Relaxed point defects in ScAlCo (Cmcm)

Each is one defect in a periodic cell, named by the atoms that it adds and removes. Nearby atoms may have rearranged, and its site needn't be the most stable one. Unless it was free, the lattice is the bulk crystal's, which may come from another functional.

One Sc vacancy (Al16Co16Sc15, net moment 0.3 μB), relaxed in r2SCAN:
47
Lattice="5.0629 0 8.3295 5.0629 0 -8.3295 -5.0629 8.8343 0" pbc="T T T"
Al 5.063 0.01 -8.271
Al 2.492 2.86 -6.26
Co 3.673 0.631 -6.212
Co 1.187 5.107 -6.248
Al 0 7.252 -6.231
Sc 5.063 2.917 -5.031
Sc 2.535 7.405 -4.68
Al 2.558 4.42 -4.188
Al 0 8.829 -4.151
Sc 2.547 1.476 -3.616
Sc 0 5.865 -3.59
Co 1.214 3.727 -2.155
Al 5.063 1.59 -2.095
Co 3.866 3.732 -2.076
Co 6.26 3.732 -2.076
Al 2.522 5.976 -2.076
Co -1.344 8.165 -2.075
Co 1.344 8.165 -2.075
Co 3.72 8.177 -2.041
Sc 2.451 1.502 -0.492
Sc 7.675 1.502 -0.492
Sc 5.063 5.875 -0.536
Sc 0 5.587 -0.419
Al 2.548 4.407 0.002
Al 7.577 4.407 0.002
Al 0 8.829 -0.017
Sc 5.063 2.984 0.519
Sc -2.512 7.392 0.52
Sc 2.512 7.392 0.52
Co 1.39 0.631 2.118
Co 3.743 0.693 2.08
Co 6.383 0.693 2.08
Al 2.571 2.86 2.07
Co -1.243 5.146 2.077
Co 1.243 5.146 2.077
Co 3.876 5.107 2.082
Al 0 7.276 2.092
Sc 5.063 2.99 3.636
Sc 2.527 7.405 3.65
Al 2.505 4.42 4.142
Al 5.063 0.002 4.186
Sc 2.516 1.476 4.713
Sc 0 5.816 4.692
Co 3.849 3.727 6.175
Al 5.063 1.599 6.262
Al 2.541 5.976 6.254
Co 1.343 8.177 6.288

One Co vacancy (Al16Co15Sc16, net moment 1.5 μB), relaxed in r2SCAN:
47
Lattice="5.0629 0 8.3295 5.0629 0 -8.3295 -5.0629 8.8343 0" pbc="T T T"
Co 3.591 0.609 -6.247
Al 2.535 2.867 -6.247
Co 1.195 5.121 -6.247
Al -0.049 7.248 -6.247
Sc 5.047 3.026 -4.655
Sc 2.55 7.402 -4.701
Al 2.521 4.419 -4.162
Al -0.045 8.827 -4.17
Sc 2.532 1.425 -3.672
Sc 0.005 5.877 -3.654
Al 5.069 1.55 -2.099
Co 1.184 3.727 -2.09
Co 3.866 3.716 -2.085
Co 6.247 3.727 -2.075
Al 2.534 5.972 -2.08
Co -1.357 8.138 -2.084
Co 1.333 8.144 -2.104
Co 3.706 8.138 -2.081
Sc 2.556 1.46 -0.61
Sc -0.004 5.88 -0.563
Sc 7.595 1.425 -0.493
Sc 5.068 5.877 -0.511
Al 2.528 4.399 0.007
Al 7.584 4.419 -0.002
Al -0.017 8.815 -0.021
Al 5.018 8.827 0.006
Sc -0.016 3.026 0.491
Sc 5.052 2.967 0.537
Sc -2.513 7.402 0.536
Sc 2.515 7.363 0.54
Co 3.845 0.701 2.082
Co 6.343 0.696 2.082
Al 2.547 2.784 2.082
Co -1.22 5.11 2.082
Co 1.176 5.068 2.082
Co 3.852 5.089 2.082
Al -0.016 7.253 2.082
Sc 5.052 2.967 3.628
Sc 2.515 7.363 3.625
Al 2.528 4.399 4.157
Al -0.017 8.815 4.186
Sc -0.004 5.88 4.727
Sc 2.556 1.46 4.774
Co 3.866 3.716 6.25
Al 2.534 5.972 6.245
Al 5.069 1.55 6.264
Co 1.333 8.144 6.269

One Al vacancy (Al15Co16Sc16, net moment 0.5 μB), relaxed in r2SCAN:
47
Lattice="5.0629 0 8.3295 5.0629 0 -8.3295 -5.0629 8.8343 0" pbc="T T T"
Co 3.698 0.67 -6.247
Al 2.526 2.86 -6.247
Co 1.192 5.109 -6.247
Al 0 7.266 -6.247
Sc 5.063 2.974 -4.71
Sc 2.55 7.374 -4.729
Al 2.529 4.417 -4.166
Al 0 8.827 -4.156
Sc 2.531 1.43 -3.638
Sc 0 5.874 -3.606
Al 5.063 1.557 -2.068
Co 1.187 3.736 -2.079
Co 3.876 3.736 -2.086
Co 6.25 3.736 -2.086
Al 2.531 5.972 -2.082
Co 3.733 8.129 -2.121
Co -1.33 8.129 -2.044
Co 1.33 8.129 -2.044
Sc 5.063 5.874 -0.558
Sc 2.532 1.43 -0.527
Sc 7.594 1.43 -0.527
Sc 0 5.854 -0.486
Al 2.534 4.417 0.001
Al 7.592 4.417 0.001
Al 5.063 0.01 0.066
Sc 0 2.974 0.545
Sc 5.063 2.988 0.527
Sc -2.513 7.374 0.564
Sc 2.513 7.374 0.564
Co 1.365 0.67 2.082
Co 3.743 0.711 2.082
Co 6.382 0.711 2.082
Al 2.537 2.86 2.082
Co -1.17 5.105 2.082
Co 1.17 5.105 2.082
Co 3.871 5.109 2.082
Sc 5.063 2.988 3.638
Sc 2.513 7.374 3.601
Al 5.063 0.01 4.099
Al 2.534 4.417 4.164
Sc 2.532 1.43 4.692
Sc 0 5.854 4.651
Al 5.063 1.557 6.232
Al 2.531 5.972 6.247
Co 1.33 8.129 6.208
Co 3.876 3.736 6.251
Al 0 8.827 8.321
